Relaxed point defects in LiSb3O8 (P21/c)

Each is one defect in a periodic cell, named by the atoms that it adds and removes. Nearby atoms may have rearranged, and its site needn't be the most stable one. Unless it was free, the lattice is the bulk crystal's, which may come from another functional.

One interstitial Sb atom (Li8O64Sb25, charge +4, atomic moments summing to 0.9 μB), loosely relaxed in r2SCAN:
97
Lattice="5.6245 -9.4391 0.0249 -5.6245 -9.4391 -0.0249 -4.4236 0 -10.2557" pbc="T T T"
Sb -7.118 -7.043 -10.255
Li -4.352 -14.177 -10.217
Sb -7.11 -11.907 -10.196
Sb -1.627 -11.897 -10.203
Sb -9.835 -9.497 -10.16
Li -4.374 -9.439 -10.22
Li -4.406 -4.712 -10.247
O -0.4 -8.618 -9.528
O -6.114 -8.515 -9.457
O -3.17 -17.368 -9.423
O -6.063 -13.326 -9.419
O -3.242 -12.588 -9.415
O -3.113 -7.902 -9.408
O -6.104 -3.822 -9.449
O -3.185 -3.094 -9.42
O -7.27 -10.807 -8.462
O -7.282 -6.136 -8.452
O -4.447 -15.102 -8.429
O -1.642 -10.816 -8.448
O -4.498 -10.329 -8.432
O -1.6 -6.141 -8.411
O -4.495 -5.611 -8.447
O 1.16 -10.337 -8.323
Sb -5.95 -14.151 -7.653
Sb -6.002 -9.351 -7.695
Sb -3.364 -6.995 -7.662
Sb -6.003 -4.646 -7.683
Sb -3.322 -16.428 -7.578
Sb -3.377 -11.715 -7.649
Sb -0.472 -9.365 -7.611
Sb -3.257 -2.375 -7.581
O -4.886 -7.953 -6.951
O 0.724 -7.98 -6.979
O -4.865 -3.239 -6.953
O -2.106 -13.166 -6.938
O -4.869 -12.714 -6.926
O -7.741 -8.464 -6.927
O -2.115 -8.461 -6.903
O -2.059 -3.806 -6.908
O -6.186 -10.241 -5.951
O -3.322 -15.568 -5.862
O -0.614 -14.961 -5.925
O -3.29 -10.866 -5.91
O -0.571 -10.274 -5.909
O -3.303 -6.148 -5.923
O -0.564 -5.582 -5.893
O -3.263 -1.451 -5.884
Sb -2.208 -14.115 -5.138
Li 0.627 -11.87 -5.096
Li -4.989 -11.809 -5.144
Sb -7.774 -9.465 -5.122
Sb -2.17 -9.472 -5.11
Li -4.996 -7.068 -5.146
Li 0.615 -7.085 -5.096
Sb -2.172 -4.779 -5.103
O -3.773 -8.626 -4.352
O -1.073 -3.316 -4.361
O -1.041 -17.497 -4.274
O -3.803 -13.332 -4.304
O -1.076 -12.751 -4.319
O 1.839 -8.672 -4.325
O -1.042 -8.079 -4.303
O -3.761 -3.961 -4.28
O -2.264 -15.094 -3.32
O 0.493 -10.988 -3.302
O -5.112 -10.907 -3.292
O -2.26 -10.454 -3.314
O -5.056 -6.285 -3.266
O 0.545 -6.238 -3.271
O -2.239 -5.736 -3.305
O 3.401 -10.385 -3.196
Sb -3.921 -9.519 -2.652
Sb -1.067 -16.513 -2.616
Sb -1.024 -11.951 -2.561
Sb 1.523 -9.538 -2.616
Sb -1.005 -7.181 -2.585
Sb 1.619 -4.786 -2.552
Sb -1.009 -2.502 -2.627
Sb -3.958 -4.842 -2.543
O 0.141 -13.322 -1.795
O -2.738 -12.79 -1.78
O -5.56 -8.64 -1.778
O 0.079 -8.6 -1.78
O -2.75 -8.071 -1.796
O 2.85 -8.003 -1.802
O 0.112 -3.831 -1.801
O -2.68 -3.346 -1.779
Li 3.598 -9.52 -1.156
O -1.152 -15.774 -0.792
O -1.173 -11.045 -0.811
O -3.85 -10.368 -0.802
O 1.924 -10.325 -0.83
O -1.121 -6.297 -0.837
O 1.717 -5.567 -0.767
O 1.767 -15.105 -0.747
O -1.076 -1.589 -0.726
Sb 2.789 -6.962 0.002

O in place of one Li atom (Li7O65Sb24, charge +1), loosely relaxed in r2SCAN:
96
Lattice="5.6245 -9.4391 0.0249 -5.6245 -9.4391 -0.0249 -4.4236 0 -10.2557" pbc="T T T"
O -9.386 -9.466 -9.573
O -6.109 -13.236 -9.455
O -6.213 -8.524 -9.472
O -6.172 -3.804 -9.501
O -3.359 -17.343 -9.385
O -3.216 -12.579 -9.422
O -0.569 -8.424 -9.431
O -3.255 -7.836 -9.423
O -3.199 -3.133 -9.411
O -1.756 -15.574 -8.483
O -7.257 -10.831 -8.479
O -1.648 -10.788 -8.476
O -1.714 -6.047 -8.455
O -4.572 -5.562 -8.453
O -4.516 -15.063 -8.429
O -4.525 -10.295 -8.448
O 1.26 -10.094 -8.412
Sb -6.036 -14.089 -7.714
Sb -0.448 -14.012 -7.718
Sb -3.396 -11.695 -7.687
Sb -6.047 -9.342 -7.715
Sb -0.565 -9.223 -7.719
Sb -3.429 -6.943 -7.688
Sb -3.398 -16.396 -7.57
Sb -3.256 -2.326 -7.642
O -4.906 -12.687 -6.965
O 0.692 -12.546 -7.045
O -7.79 -8.441 -6.953
O -4.95 -7.925 -6.977
O -2.143 -13.145 -6.927
O -2.201 -8.395 -6.898
O 0.689 -7.953 -6.918
O -2.102 -3.742 -6.888
O -0.614 -14.922 -5.994
O -3.328 -10.84 -5.951
O -6.252 -10.232 -5.988
O -0.622 -10.192 -6.019
O -0.608 -5.544 -5.95
O -3.331 -1.391 -5.962
O -3.33 -15.545 -5.867
O -3.35 -6.101 -5.948
Sb -2.185 -14.137 -5.104
Li -5.021 -11.821 -5.142
Li 0.61 -11.763 -5.143
Sb -2.215 -9.455 -5.11
Li -5.019 -7.084 -5.136
Li 0.591 -7.106 -5.077
Sb -2.19 -4.763 -5.093
Sb -2.204 0 -5.11
O -1.091 -17.476 -4.324
O -3.783 -13.336 -4.307
O -1.047 -12.752 -4.334
O -3.798 -8.639 -4.315
O 1.817 -8.645 -4.296
O -1.079 -8.062 -4.317
O -3.788 -3.937 -4.321
O -1.076 -3.357 -4.307
O -5.206 -10.876 -3.392
O -2.3 -10.477 -3.359
O 0.441 -15.595 -3.336
O -2.294 -15.177 -3.347
O 0.466 -10.884 -3.336
O 3.31 -10.473 -3.331
O 0.458 -6.178 -3.317
O -2.312 -5.781 -3.334
Sb -1.027 -16.624 -2.569
Sb 1.618 -14.266 -2.551
Sb -1.012 -11.893 -2.588
Sb -4.036 -9.545 -2.584
Sb -1.024 -7.195 -2.582
Sb 1.634 -4.816 -2.558
Sb -1.029 -2.462 -2.579
Sb 1.631 -9.534 -2.549
O 0.148 -13.254 -1.802
O -2.664 -12.879 -1.805
O -5.464 -8.503 -1.846
O 0.132 -8.545 -1.804
O -2.722 -8.134 -1.787
O 2.877 -8.086 -1.787
O 0.154 -3.808 -1.815
O -2.741 -3.421 -1.814
O -3.909 -10.575 -0.972
O -1.254 -15.706 -0.843
O 1.646 -15.186 -0.801
O -1.195 -11.019 -0.836
O 1.663 -10.409 -0.818
O -1.218 -6.29 -0.842
O 1.65 -5.666 -0.81
O -1.244 -1.597 -0.846
Li -0.028 -14.183 -0.018
Sb -2.781 -11.847 -0.045
Sb 2.788 -11.804 -0.029
Li -0.008 -9.457 -0.021
Sb -2.8 -7.088 -0.05
Sb 2.766 -7.051 -0.012
Li -0.031 -4.711 -0.033

O in place of one Li atom (Li7O65Sb24, charge -1), loosely relaxed in r2SCAN:
96
Lattice="5.6245 -9.4391 0.0249 -5.6245 -9.4391 -0.0249 -4.4236 0 -10.2557" pbc="T T T"
Sb -7.232 -7.089 -10.259
Sb -1.563 -11.758 -10.241
O -0.722 -8.745 -10.193
O -6.073 -13.194 -9.465
O -6.072 -8.47 -9.45
O -3.157 -17.328 -9.396
O -3.153 -12.573 -9.426
O -3.198 -7.897 -9.409
O -6.08 -3.736 -9.439
O -3.156 -3.21 -9.41
O -0.194 -8.14 -8.943
O -1.681 -15.485 -8.456
O -7.286 -10.806 -8.48
O -4.529 -10.344 -8.459
O -1.733 -6.024 -8.518
O -4.538 -15.079 -8.447
O -1.66 -10.739 -8.443
O 1.086 -10.417 -8.376
O -4.536 -5.651 -8.45
Sb -3.384 -16.455 -7.675
Sb -6.042 -14.082 -7.738
Sb -3.368 -11.702 -7.683
Sb -6.031 -9.352 -7.723
Sb -3.351 -7.009 -7.673
Sb -6.026 -4.641 -7.724
Sb -3.356 -2.305 -7.68
Sb -0.321 -9.441 -7.524
O -4.87 -12.715 -6.966
O -2.091 -13.119 -6.916
O -7.708 -8.427 -6.942
O -2.087 -8.447 -6.858
O -4.853 -8.003 -6.937
O -2.093 -3.722 -6.911
O -4.847 -3.31 -6.922
O 0.845 -8.049 -6.767
O -3.319 -15.534 -5.958
O -0.61 -14.964 -5.956
O -6.224 -10.251 -5.982
O -0.613 -5.553 -5.975
O -3.345 -10.838 -5.942
O -3.324 -6.124 -5.941
O -3.298 -1.435 -5.939
O -0.636 -10.314 -5.828
Li -5.01 -11.811 -5.15
Sb -7.823 -9.448 -5.172
Li -5.03 -7.078 -5.15
Sb -2.196 -14.147 -5.147
Li 0.64 -11.856 -5.087
Sb -2.248 -9.446 -5.086
Li 0.645 -7.076 -5.088
Sb -2.193 -4.739 -5.131
O -1.106 -17.462 -4.355
O -3.801 -13.341 -4.339
O -1.073 -12.768 -4.318
O 1.791 -8.703 -4.346
O -3.822 -8.645 -4.264
O -1.096 -8.059 -4.297
O -3.78 -3.931 -4.308
O -1.076 -3.338 -4.332
O -2.296 -15.14 -3.374
O 0.453 -15.592 -3.334
O -5.159 -10.907 -3.342
O 0.48 -10.924 -3.31
O -2.314 -10.47 -3.324
O 3.337 -10.448 -3.328
O 0.461 -6.187 -3.325
O -2.295 -5.749 -3.345
Sb -1.043 -16.609 -2.604
Sb -1.032 -11.898 -2.581
Sb 1.623 -9.528 -2.575
Sb -1.038 -7.181 -2.568
Sb 1.625 -4.803 -2.581
Sb -1.036 -2.463 -2.593
Sb 1.629 -14.255 -2.536
Sb -4.04 -9.538 -2.506
O 2.753 -7.939 -1.996
O -5.513 -8.501 -1.863
O 0.125 -13.268 -1.807
O -2.715 -12.84 -1.807
O 0.115 -8.557 -1.809
O -2.725 -8.106 -1.781
O 0.123 -3.836 -1.844
O -2.734 -3.392 -1.802
O -1.291 -15.672 -0.882
O -1.182 -1.615 -0.861
O 1.678 -15.144 -0.81
O -1.196 -11.02 -0.835
O -3.907 -10.447 -0.827
O 1.699 -10.406 -0.841
O -1.227 -6.274 -0.835
O 1.612 -5.649 -0.828
Sb 2.726 -7.051 -0.091
Li -0.011 -14.203 -0.024
Sb -2.798 -11.808 -0.018
Li 0.019 -9.476 -0.014
Li -0.004 -4.708 -0.013

O in place of one Sb atom (Li8O65Sb23, charge +1, atomic moments summing to 1.7 μB), loosely relaxed in r2SCAN:
96
Lattice="5.6245 -9.4391 0.0249 -5.6245 -9.4391 -0.0249 -4.4236 0 -10.2557" pbc="T T T"
Li -4.4 -14.129 -10.234
Sb -1.595 -11.822 -10.198
Li -4.416 -9.433 -10.25
Li 1.198 -9.434 -10.227
Sb -1.626 -7.045 -10.161
O -3.215 -17.298 -9.48
O -6.09 -13.168 -9.452
O -6.078 -8.442 -9.547
O -3.184 -3.21 -9.532
O -3.193 -12.608 -9.373
O -0.474 -8.452 -9.384
O -3.212 -7.878 -9.383
O -6.065 -3.74 -9.41
O -7.368 -10.78 -8.553
O -1.702 -15.454 -8.513
O -4.549 -15.085 -8.445
O -1.693 -10.771 -8.421
O -4.636 -10.332 -8.412
O 1.114 -10.336 -8.369
O -1.712 -6.043 -8.417
O -4.554 -5.623 -8.42
Sb -6.142 -9.247 -7.803
Sb -3.384 -2.36 -7.816
Sb -3.349 -16.455 -7.685
Sb -6.02 -14.058 -7.725
Sb -3.407 -11.67 -7.662
Sb -0.41 -9.335 -7.665
Sb -6.063 -4.633 -7.699
Sb -3.412 -6.999 -7.647
O -7.679 -8.35 -7.074
O -2.098 -13.105 -6.89
O -4.872 -12.705 -6.918
O -2.118 -8.413 -6.894
O -4.909 -8.011 -6.906
O 0.761 -7.983 -6.889
O -2.118 -3.709 -6.95
O -4.848 -3.252 -6.926
O -6.463 -10.509 -6.123
O -3.344 -15.501 -5.97
O -0.619 -14.961 -5.933
O -3.366 -10.81 -5.925
O -0.61 -10.242 -5.936
O -3.327 -6.104 -5.933
O -0.621 -5.488 -5.95
O -3.148 -1.482 -5.937
O -2.057 -0.725 -5.551
Li -4.911 -6.95 -5.168
Li 0.539 -6.896 -5.217
Sb -2.216 -14.138 -5.133
Li -4.965 -11.941 -5.053
Li 0.547 -11.843 -5.104
Sb -2.21 -9.429 -5.128
Sb -2.206 -4.701 -5.125
O -3.797 -13.358 -4.29
O -1.078 -12.737 -4.33
O -3.817 -8.63 -4.317
O -1.045 -8.05 -4.333
O -3.828 -3.933 -4.321
O -1.116 -3.306 -4.3
O -2.016 -17.413 -4.244
O 2.333 -8.345 -4.175
O -2.284 -10.439 -3.356
O -2.306 -5.752 -3.365
O 0.4 -15.664 -3.343
O -2.279 -15.12 -3.296
O -5.148 -10.923 -3.337
O 0.528 -10.839 -3.335
O 0.508 -6.194 -3.323
O 3.311 -10.466 -3.126
Sb 1.63 -14.257 -2.559
Sb -0.992 -11.854 -2.607
Sb -4.001 -9.54 -2.588
Sb -0.999 -7.192 -2.595
Sb -1.07 -2.416 -2.551
Sb 1.614 -4.791 -2.516
Sb -1.078 -16.542 -2.449
Sb 1.755 -9.598 -2.42
O -5.582 -8.577 -1.936
O 0.125 -13.258 -1.843
O -2.711 -12.793 -1.823
O 0.213 -8.544 -1.843
O -2.732 -8.094 -1.836
O 0.096 -3.823 -1.821
O -2.734 -3.415 -1.75
O 2.912 -8.071 -1.64
O 1.635 -15.151 -0.852
O -1.193 -10.979 -0.865
O -1.228 -6.272 -0.877
O -3.933 -10.385 -0.848
O 1.686 -5.674 -0.786
O -1.196 -1.596 -0.752
O -1.225 -15.666 -0.738
O 1.665 -10.429 -0.691
Sb -2.781 -11.793 -0.066
Sb -2.827 -7.064 -0.054
Li -0.027 -4.756 -0.022

O in place of one Sb atom (Li8O65Sb23, charge -1, atomic moments summing to 1.7 μB), loosely relaxed in r2SCAN:
96
Lattice="5.6245 -9.4391 0.0249 -5.6245 -9.4391 -0.0249 -4.4236 0 -10.2557" pbc="T T T"
Li -4.419 -14.179 -10.254
Sb -1.573 -11.861 -10.237
Sb -7.248 -11.795 -10.249
Li -4.329 -9.459 -10.204
O -3.178 -17.318 -9.409
O -6.101 -13.18 -9.443
O -3.18 -12.654 -9.375
O -6.093 -8.484 -9.441
O -0.481 -8.475 -9.417
O -3.188 -7.87 -9.443
O -6.083 -3.792 -9.448
O -3.206 -3.161 -9.408
O -1.663 -15.507 -8.451
O -7.317 -10.781 -8.474
O -1.681 -6.07 -8.472
O -4.536 -5.617 -8.453
O -4.522 -15.069 -8.442
O -1.672 -10.815 -8.437
O -4.541 -10.335 -8.416
O 1.082 -10.337 -8.42
Sb -3.356 -16.434 -7.657
Sb -6.034 -14.088 -7.726
Sb -3.38 -11.712 -7.664
Sb -6.059 -9.336 -7.688
Sb -0.425 -9.346 -7.694
Sb -3.371 -6.987 -7.697
Sb -6.035 -4.635 -7.701
Sb -3.38 -2.262 -7.669
O -2.087 -13.123 -6.886
O -4.881 -12.715 -6.941
O -7.732 -8.422 -6.921
O -2.133 -8.437 -6.921
O -4.882 -7.963 -6.949
O 0.737 -7.966 -6.922
O -2.11 -3.716 -6.929
O -4.882 -3.263 -6.942
O -3.319 -15.488 -5.958
O -6.229 -10.239 -5.967
O -0.624 -10.245 -5.959
O -3.334 -6.108 -5.955
O -0.623 -5.547 -5.967
O -0.596 -14.942 -5.92
O -3.333 -10.85 -5.925
O -3.311 -1.432 -5.942
Sb -2.179 -14.128 -5.1
Li -5.028 -11.806 -5.147
Li 0.65 -11.758 -5.139
Sb -2.213 -9.45 -5.127
Li -5.04 -7.094 -5.114
Li 0.602 -7.009 -5.141
Sb -2.205 -4.719 -5.146
Sb -2.19 -0.06 -5.025
O 1.749 -8.562 -4.656
O -1.093 -8.033 -4.363
O -1.089 -17.473 -4.28
O -3.777 -13.333 -4.294
O -1.036 -12.696 -4.286
O -3.794 -8.629 -4.304
O -3.787 -3.909 -4.3
O -1.027 -3.406 -4.322
O 0.285 -10.582 -3.362
O 3.366 -10.524 -3.372
O -2.308 -5.761 -3.362
O 0.45 -15.608 -3.272
O -2.278 -15.119 -3.329
O -5.113 -10.923 -3.338
O -2.333 -10.453 -3.332
O 0.493 -6.22 -3.291
Sb -4.01 -9.535 -2.561
O 0.926 -9.517 -2.647
Sb -1.053 -7.186 -2.631
Sb -1.063 -2.415 -2.632
Sb -1.07 -16.622 -2.525
Sb 1.637 -14.253 -2.538
Sb -1.052 -11.856 -2.53
Sb 1.622 -4.803 -2.534
O -0.001 -8.768 -1.865
O 0.182 -13.18 -1.808
O -2.717 -12.799 -1.784
O -5.473 -8.529 -1.804
O -2.729 -8.103 -1.803
O 2.927 -8.009 -1.758
O 0.119 -3.794 -1.831
O -2.682 -3.435 -1.795
O -1.16 -6.363 -0.851
O -1.167 -15.643 -0.792
O 1.736 -15.115 -0.794
O -1.236 -10.982 -0.792
O -3.94 -10.404 -0.815
O 1.699 -5.622 -0.781
O -1.244 -1.56 -0.847
O 1.48 -10.662 -0.676
Li 5.592 -9.455 0.012
Sb -2.79 -7.098 -0.012
Sb 2.834 -7.079 -0.043
Li 0.028 -4.695 -0.007

O in place of one Sb atom (Li8O65Sb23, charge -3), loosely relaxed in r2SCAN:
96
Lattice="5.6245 -9.4391 0.0249 -5.6245 -9.4391 -0.0249 -4.4236 0 -10.2557" pbc="T T T"
Sb -7.21 -7.136 -10.253
Li -4.384 -14.184 -10.23
Sb -7.246 -11.802 -10.236
Sb -1.604 -11.821 -10.221
Li -4.438 -9.434 -10.238
Sb -1.621 -7.07 -10.217
Li -4.408 -4.663 -10.224
O -3.257 -17.283 -9.522
O -6.102 -3.771 -9.469
O -6.097 -13.211 -9.448
O -3.187 -12.636 -9.4
O -6.069 -8.492 -9.439
O -0.495 -8.458 -9.409
O -3.203 -7.88 -9.421
O -3.203 -3.169 -9.372
O -1.736 -15.429 -8.538
O -4.565 -15.118 -8.456
O -7.327 -10.786 -8.536
O 1.039 -10.354 -8.487
O -4.533 -10.323 -8.479
O -1.711 -6.059 -8.453
O -4.58 -5.654 -8.475
O -1.692 -10.792 -8.443
Sb -3.352 -16.489 -7.688
Sb -6.032 -14.091 -7.704
Sb -3.423 -11.68 -7.683
Sb -0.399 -9.362 -7.683
Sb -3.406 -6.989 -7.676
Sb -6.077 -4.641 -7.731
Sb -6.113 -9.365 -7.605
Sb -3.38 -2.217 -7.61
O -7.685 -8.315 -7.171
O -4.917 -3.317 -6.983
O -2.134 -13.132 -6.913
O -4.846 -12.764 -6.934
O -2.112 -8.422 -6.914
O -4.857 -7.968 -6.929
O 0.718 -7.972 -6.919
O -2.084 -3.752 -6.924
O -3.384 -15.513 -5.974
O -0.666 -14.985 -5.963
O -6.108 -10.317 -6.043
O -3.29 -10.869 -5.923
O -0.617 -10.242 -5.94
O -3.336 -6.098 -5.944
O -0.619 -5.562 -5.941
O -3.402 -1.457 -5.944
Li -5.161 -11.667 -5.214
Li -5.101 -7.079 -5.203
Li 0.586 -6.998 -5.162
Sb -2.248 -14.161 -5.141
Li 0.686 -11.759 -5.145
Sb -2.214 -9.445 -5.141
Sb -2.201 -4.706 -5.138
O -2.476 -18.115 -4.796
O -1.313 -17.285 -4.345
O -3.82 -13.341 -4.303
O -1.096 -12.787 -4.311
O -3.795 -8.635 -4.3
O -1.06 -8.071 -4.32
O -3.802 -3.945 -4.286
O -1.052 -3.401 -4.265
O 1.946 -8.379 -4.11
O -2.308 -5.792 -3.362
O 0.435 -15.642 -3.327
O -2.328 -15.119 -3.292
O -5.131 -10.944 -3.312
O 0.456 -10.898 -3.318
O -2.296 -10.464 -3.349
O 0.445 -6.153 -3.31
O 3.273 -10.558 -3.17
Sb -1.031 -11.908 -2.582
Sb -4.002 -9.558 -2.576
Sb -1.01 -7.21 -2.579
Sb -3.979 -4.851 -2.564
Sb -1.08 -2.418 -2.584
Sb -1.069 -16.586 -2.53
Sb 1.728 -9.629 -2.523
Sb 1.595 -4.777 -2.535
O -5.52 -8.557 -1.878
O 0.128 -13.289 -1.816
O -2.742 -12.81 -1.784
O 0.19 -8.565 -1.841
O -2.707 -8.142 -1.808
O 0.106 -3.795 -1.783
O 2.929 -8.105 -1.696
O -2.727 -3.445 -1.75
O -1.218 -6.306 -0.853
O -1.226 -15.685 -0.801
O 1.686 -15.196 -0.841
O -1.228 -11.021 -0.844
O -3.939 -10.408 -0.834
O 1.66 -10.44 -0.751
O 1.677 -5.68 -0.803
O -1.207 -1.593 -0.782
Li -0.005 -0.003 -0.007

O in place of one Sb atom (Li8O65Sb23, charge -2, atomic moments summing to 0.9 μB), loosely relaxed in r2SCAN:
96
Lattice="5.6245 -9.4391 0.0249 -5.6245 -9.4391 -0.0249 -4.4236 0 -10.2557" pbc="T T T"
Li -4.405 -14.172 -10.242
Sb -7.253 -11.798 -10.246
Li -4.281 -9.518 -10.21
O -6.104 -3.746 -9.46
O -3.183 -17.321 -9.421
O -6.105 -13.18 -9.44
O -6.09 -8.487 -9.441
O -0.494 -8.496 -9.437
O -3.2 -7.863 -9.445
O -3.208 -3.161 -9.398
O -3.157 -12.724 -9.311
O -1.674 -15.503 -8.462
O -7.323 -10.779 -8.473
O -1.684 -6.072 -8.479
O -4.552 -5.609 -8.461
O -4.527 -15.068 -8.45
O -1.68 -10.816 -8.4
O -4.561 -10.343 -8.403
O 1.083 -10.33 -8.414
Sb -3.368 -16.444 -7.664
Sb -6.035 -14.092 -7.724
Sb -3.387 -11.72 -7.669
Sb -6.071 -9.333 -7.677
Sb -0.441 -9.349 -7.705
Sb -3.382 -6.979 -7.705
Sb -6.057 -4.612 -7.727
Sb -3.384 -2.254 -7.658
O 0.686 -7.934 -6.977
O -2.084 -13.108 -6.857
O -4.893 -12.717 -6.93
O -7.738 -8.411 -6.94
O -2.145 -8.433 -6.922
O -4.885 -7.959 -6.948
O -2.111 -3.715 -6.923
O -4.885 -3.264 -6.944
O -3.326 -15.479 -5.976
O -6.267 -10.224 -5.955
O -0.624 -10.235 -5.954
O -3.334 -6.104 -5.961
O -0.624 -5.557 -5.969
O -0.595 -14.939 -5.941
O -3.347 -10.849 -5.924
O -3.329 -1.424 -5.933
Sb -2.174 -14.136 -5.103
Li -5.046 -11.796 -5.147
Li 0.644 -11.762 -5.144
Sb -2.222 -9.454 -5.134
Li -5.034 -7.082 -5.118
Li 0.637 -7.083 -5.141
Sb -2.199 -4.722 -5.143
Sb 3.391 -9.457 -4.971
O 1.862 -8.435 -4.542
O -1.098 -8.038 -4.368
O -1.019 -17.482 -4.278
O -3.771 -13.336 -4.296
O -1.029 -12.708 -4.271
O -3.791 -8.628 -4.301
O -3.786 -3.915 -4.304
O -1.017 -3.422 -4.31
O 0.279 -10.596 -3.381
O 3.387 -10.538 -3.372
O -2.312 -5.775 -3.369
O 0.452 -15.594 -3.271
O -2.275 -15.123 -3.335
O -5.099 -10.939 -3.332
O -2.33 -10.458 -3.333
O 0.478 -6.206 -3.303
O 0.939 -9.523 -2.68
Sb -4.012 -9.541 -2.562
Sb -1.047 -7.192 -2.638
Sb -1.063 -2.419 -2.615
Sb -1.066 -16.629 -2.533
Sb 1.647 -14.249 -2.534
Sb -1.046 -11.859 -2.517
Sb 1.624 -4.81 -2.539
O 0.015 -8.773 -1.885
O 0.189 -13.18 -1.795
O -2.716 -12.806 -1.781
O -5.462 -8.527 -1.799
O -2.719 -8.116 -1.805
O 2.933 -8.007 -1.771
O 0.13 -3.804 -1.83
O -2.679 -3.454 -1.802
O -1.159 -6.37 -0.857
O -1.168 -15.647 -0.796
O 1.735 -15.133 -0.801
O -1.244 -10.98 -0.789
O -3.938 -10.405 -0.813
O 1.697 -5.632 -0.786
O -1.205 -1.605 -0.832
O 1.554 -10.565 -0.671
Sb 2.831 -7.1 -0.054
Sb 2.776 -11.797 -0.011
Li 5.575 -9.483 0.002
Sb -2.789 -7.105 -0.012
Li 0.01 -4.674 -0.012

Li in place of one O atom (Li9O63Sb24, charge +1), loosely relaxed in r2SCAN:
96
Lattice="5.6245 -9.4391 0.0249 -5.6245 -9.4391 -0.0249 -4.4236 0 -10.2557" pbc="T T T"
Sb -7.252 -11.82 -10.26
Sb -7.266 -7.029 -10.262
Sb -1.647 -11.808 -10.238
Li -4.439 -9.441 -10.234
Li 1.174 -9.426 -10.224
Li -4.433 -4.715 -10.24
O -6.092 -8.392 -9.452
O -3.181 -17.334 -9.384
O -6.11 -13.182 -9.447
O -3.213 -12.612 -9.379
O -0.461 -8.429 -9.41
O -3.187 -7.905 -9.395
O -6.104 -3.721 -9.435
O -3.2 -3.19 -9.389
O -1.75 -15.45 -8.458
O -4.616 -15.075 -8.482
O -7.371 -10.75 -8.488
O -1.738 -10.743 -8.46
O -1.729 -6.041 -8.464
O 1.037 -10.358 -8.434
O -4.618 -10.33 -8.43
O -4.621 -5.679 -8.427
Sb -6.138 -9.31 -7.772
Sb -3.435 -16.389 -7.678
Sb -6.08 -14.055 -7.717
Sb -0.462 -14.049 -7.689
Sb -3.416 -11.672 -7.672
Sb -0.441 -9.332 -7.7
Sb -3.398 -7.006 -7.676
Sb -3.427 -2.268 -7.674
O -2.132 -13.075 -6.878
O -4.898 -12.696 -6.934
O -2.102 -8.401 -6.87
O -7.748 -8.342 -6.893
O -4.881 -8.062 -6.853
O 0.741 -7.997 -6.892
O -2.121 -3.656 -6.888
O -4.892 -3.29 -6.919
O -3.387 -15.493 -5.958
O -0.682 -14.955 -5.953
O -0.604 -10.267 -5.964
O -6.325 -10.209 -5.985
O -3.326 -6.078 -5.971
O 2.239 -10.799 -5.923
O -3.384 -10.725 -5.932
O -0.629 -5.496 -5.944
Li -4.807 -9.512 -5.381
Li -4.945 -6.643 -5.188
Sb -2.255 -14.115 -5.119
Li -5.053 -12.055 -5.084
Li 0.588 -11.818 -5.097
Sb -2.11 -9.43 -5.078
Sb 3.306 -9.422 -5.081
Li 0.58 -7.019 -5.108
Sb -2.213 -4.697 -5.118
O -3.826 -13.303 -4.278
O -1.1 -12.753 -4.297
O -3.734 -8.606 -4.253
O -1.039 -8.029 -4.28
O -3.814 -3.914 -4.309
O -1.096 -3.311 -4.288
O 1.768 -8.583 -4.229
O -2.365 -15.162 -3.389
O -5.203 -10.793 -3.396
O -2.323 -5.746 -3.353
O 0.444 -15.608 -3.337
O 0.425 -10.867 -3.32
O -2.3 -10.461 -3.322
O 3.267 -10.459 -3.306
O 0.434 -6.132 -3.3
Sb -1.076 -16.732 -2.707
Sb -1.033 -11.9 -2.551
Sb -1.042 -2.419 -2.562
Sb 1.608 -14.258 -2.541
Sb -3.958 -9.529 -2.502
Sb 1.573 -9.53 -2.487
Sb -1.037 -7.139 -2.544
Sb 1.626 -4.803 -2.523
O 0.138 -13.24 -1.785
O -2.719 -12.829 -1.782
O -5.443 -8.527 -1.801
O 0.08 -8.524 -1.763
O -2.714 -8.088 -1.762
O 0.158 -3.747 -1.792
O -2.725 -3.39 -1.791
O 2.817 -8.161 -1.717
O -1.261 -15.773 -0.963
O 1.638 -15.118 -0.8
O -1.258 -10.983 -0.824
O 4.349 -10.96 -0.81
O -3.978 -10.453 -0.811
O 1.599 -10.465 -0.79
O -1.262 -6.212 -0.83
O 1.654 -5.685 -0.792
Li -0.07 -14.222 -0.047
Sb 2.812 -7.073 -0.004
